Relaxed structures: monolayer antimonene on Ta2Se

The learned potential PET-MAD placed the sheet on the contact. DFT then relaxed the sheet and the contact's outer planes.

The sheet on a slab of the contact (Sb30Se38Ta76), relaxed in r2SCAN+rVV10:
144
Lattice="-2.0353 10.5758 0 -20.3531 0 0 0 0 26.5356" pbc="T T F"
Se -11.837 0.278 7.006
Se -15.158 0.835 7.006
Se -18.479 1.392 7.006
Se -1.446 1.948 7.006
Se -4.767 2.505 7.006
Se -8.088 3.061 7.006
Se -11.409 3.618 7.006
Se -14.729 4.175 7.006
Se -18.05 4.731 7.006
Se -1.018 5.288 7.006
Se -4.338 5.845 7.006
Se -7.659 6.401 7.006
Se -10.98 6.958 7.006
Se -14.301 7.514 7.006
Se -17.622 8.071 7.006
Se -20.942 8.628 7.006
Se -3.91 9.184 7.006
Se -7.231 9.741 7.006
Se -10.552 10.297 7.006
Ta 0 0 8.242
Ta -3.321 0.557 8.242
Ta -6.641 1.113 8.242
Ta -9.962 1.67 8.242
Ta -13.283 2.227 8.242
Ta -16.604 2.783 8.242
Ta -19.925 3.34 8.242
Ta -2.892 3.896 8.242
Ta -6.213 4.453 8.242
Ta -9.534 5.01 8.242
Ta -12.855 5.566 8.242
Ta -16.175 6.123 8.242
Ta -19.496 6.679 8.242
Ta -2.464 7.236 8.242
Ta -5.785 7.793 8.242
Ta -9.105 8.349 8.242
Ta -12.426 8.906 8.242
Ta -15.747 9.463 8.242
Ta -19.068 10.019 8.242
Ta -11.837 0.278 9.856
Ta -15.158 0.835 9.856
Ta -18.479 1.392 9.856
Ta -1.446 1.948 9.856
Ta -4.767 2.505 9.856
Ta -8.088 3.061 9.856
Ta -11.409 3.618 9.856
Ta -14.729 4.175 9.856
Ta -18.05 4.731 9.856
Ta -1.018 5.288 9.856
Ta -4.338 5.845 9.856
Ta -7.659 6.401 9.856
Ta -10.98 6.958 9.856
Ta -14.301 7.514 9.856
Ta -17.622 8.071 9.856
Ta -20.942 8.628 9.856
Ta -3.91 9.184 9.856
Ta -7.231 9.741 9.856
Ta -10.552 10.297 9.856
Ta -0.001 0.002 11.391
Ta -3.319 0.554 11.39
Ta -6.64 1.11 11.391
Ta -9.962 1.668 11.386
Ta -13.284 2.229 11.382
Ta -16.606 2.787 11.383
Ta -19.926 3.343 11.388
Ta -2.892 3.895 11.389
Ta -6.21 4.447 11.386
Ta -9.531 5.005 11.388
Ta -12.855 5.566 11.39
Ta -16.177 6.127 11.389
Ta -19.499 6.685 11.386
Ta -2.464 7.238 11.39
Ta -5.784 7.791 11.388
Ta -9.103 8.345 11.382
Ta -12.424 8.903 11.382
Ta -15.748 9.464 11.386
Ta -19.069 10.022 11.39
Ta -11.837 0.275 12.995
Ta -15.162 0.841 13
Ta -18.483 1.4 13.007
Ta -1.447 1.95 13.007
Ta -4.763 2.491 13.006
Ta -8.082 3.048 13.007
Ta -11.405 3.618 13.005
Ta -14.732 4.186 13.002
Ta -18.055 4.745 13.001
Ta -1.021 5.295 13.006
Ta -4.334 5.842 13.006
Ta -7.654 6.387 13
Ta -10.978 6.945 13
Ta -14.303 7.514 13.007
Ta -17.625 8.082 13.007
Ta -20.946 8.638 13.006
Ta -3.909 9.183 13.009
Ta -7.225 9.735 13.01
Ta -10.546 10.291 13.002
Se -9.969 1.662 14.237
Se -13.289 2.231 14.223
Se -16.607 2.796 14.227
Se -19.922 3.35 14.245
Se -2.889 3.895 14.246
Se -6.203 4.439 14.236
Se -9.525 4.997 14.246
Se -16.183 6.133 14.249
Se -19.504 6.694 14.238
Se -5.79 7.783 14.246
Se -9.104 8.335 14.224
Se -12.42 8.9 14.226
Se -15.74 9.467 14.24
Se 0 0.008 14.252
Se -3.318 0.551 14.253
Se -6.644 1.099 14.258
Se -12.854 5.565 14.253
Se -2.467 7.241 14.251
Se -19.064 10.03 14.254
Sb -4.656 2.108 17.503
Sb -2.6 5.578 17.534
Sb -4.624 9.132 17.492
Sb -0.565 2.051 17.552
Sb -18.838 5.538 17.607
Sb -6.734 5.639 17.59
Sb -20.888 9.102 17.551
Sb -16.827 2.012 17.721
Sb -8.724 2.088 17.668
Sb -14.792 5.567 17.72
Sb -10.78 5.622 17.707
Sb -16.846 9.102 17.736
Sb -8.752 9.15 17.666
Sb -12.771 2.036 17.803
Sb -12.817 9.128 17.806
Sb -4.633 6.8 19.139
Sb -6.622 10.345 19.145
Sb -18.926 3.205 19.247
Sb -2.617 3.231 19.156
Sb -6.633 3.281 19.202
Sb -20.917 6.744 19.159
Sb -2.6 10.263 19.152
Sb -10.706 3.277 19.343
Sb -16.866 6.717 19.306
Sb -8.711 6.803 19.291
Sb -18.939 10.224 19.315
Sb -10.73 10.347 19.341
Sb -14.833 3.233 19.371
Sb -12.79 6.749 19.386
Sb -14.858 10.27 19.435
